Relaxed structures from a DFT study of the aqueous cleavage of the Si-H bond of Si(OSiH3)3-H (a cluster model of silicon's native oxide) by two HF; 3 further explicit waters, its parts already together

They can include metastable forms and fragments. Learned potentials proposed many of the starting structures.

The reactants' complex (2 F, 18 H, 6 O and 4 Si atoms, singlet), relaxed in B3LYP-D4 in a continuum of water:
30
pbc="F F F"
Si 0.645 -1.282 1.73
O 0.909 -0.02 0.671
Si 1.127 0.199 -0.939
O -0.245 -0.254 -1.719
Si -0.721 -1.489 -2.736
O 2.338 -0.724 -1.481
Si 3.629 -1.742 -1.337
H 1.374 1.621 -1.172
F -1.583 1.63 3.395
F -1.247 3.45 -0.138
O 0.148 2.458 1.935
O -3.102 0.273 1.546
O -2.344 1.421 -0.744
H 0.852 -0.752 3.093
H -0.741 -1.775 1.564
H 1.608 -2.367 1.43
H 0.008 -1.378 -4.02
H -2.174 -1.325 -2.944
H -0.428 -2.791 -2.095
H 3.161 -3.135 -1.516
H 4.608 -1.394 -2.391
H 4.239 -1.581 0.003
H -0.838 1.993 2.786
H -0.311 2.907 1.184
H -2.586 0.701 2.263
H 0.558 1.666 1.533
H -2.837 -0.66 1.572
H -2.63 0.967 0.101
H -1.684 0.824 -1.152
H -1.733 2.56 -0.419

The products' complex (2 F, 18 H, 6 O and 4 Si atoms, singlet), relaxed in B3LYP-D4 in a continuum of water:
30
pbc="F F F"
Si -2.273 1.538 0.607
O -0.946 0.656 0.126
Si -0.189 0.045 -1.164
O -1.224 -0.362 -2.319
Si -2.281 -1.384 -3.074
O 0.798 -1.135 -0.745
Si 1.349 -2.583 -0.177
H -2.055 -2.695 0.055
F 0.731 1.218 -1.774
F 3.156 -0.189 1.314
O 2.877 1.918 0.154
O 0.71 0.288 2.622
O 1.039 2.925 1.832
H -3.494 0.92 0.041
H -2.304 1.496 2.083
H -2.136 2.931 0.124
H -3.604 -1.281 -2.419
H -1.772 -2.772 -2.981
H -2.376 -0.964 -4.49
H 2.784 -2.695 -0.511
H 0.592 -3.669 -0.842
H 1.142 -2.652 1.285
H 1.564 -0.018 2.257
H -2.118 -2.06 0.47
H 2.426 1.79 -0.698
H 2.216 2.396 0.731
H 3.056 0.68 0.788
H 1.385 3.5 2.531
H 0.072 0.108 1.91
H 0.879 2.051 2.263

An intermediate (2 F, 18 H, 6 O and 4 Si atoms, singlet), relaxed in B3LYP-D4 in a continuum of water:
30
pbc="F F F"
Si 0.591 2.436 0.189
O 0.688 0.787 0.409
Si 0.13 -0.481 -0.559
O -1.344 0.486 -1.029
Si -1.853 0.884 -2.558
O 0.608 -0.485 -2.146
Si 1.889 -1.003 -3.042
H -0.743 -1.494 0.06
F 1.516 -1.454 -0.092
F -2.835 0.698 0.845
O 0.745 -0.035 2.94
O 1.788 -2.314 2.457
O -1.773 -0.119 3.223
H 1.665 3.024 1.021
H -0.718 2.96 0.637
H 0.813 2.772 -1.235
H -2.075 -0.32 -3.393
H -0.905 1.795 -3.238
H -3.149 1.587 -2.384
H 1.635 -0.579 -4.439
H 3.153 -0.39 -2.568
H 2.01 -2.481 -2.996
H -2.169 0.146 2.361
H -2.212 0.622 0.029
H -0.281 -0.108 3.1
H 0.829 0.334 2.009
H 1.736 -2.185 1.482
H 1.138 -0.987 2.876
H 1.225 -3.081 2.648
H -2.104 -1.015 3.394
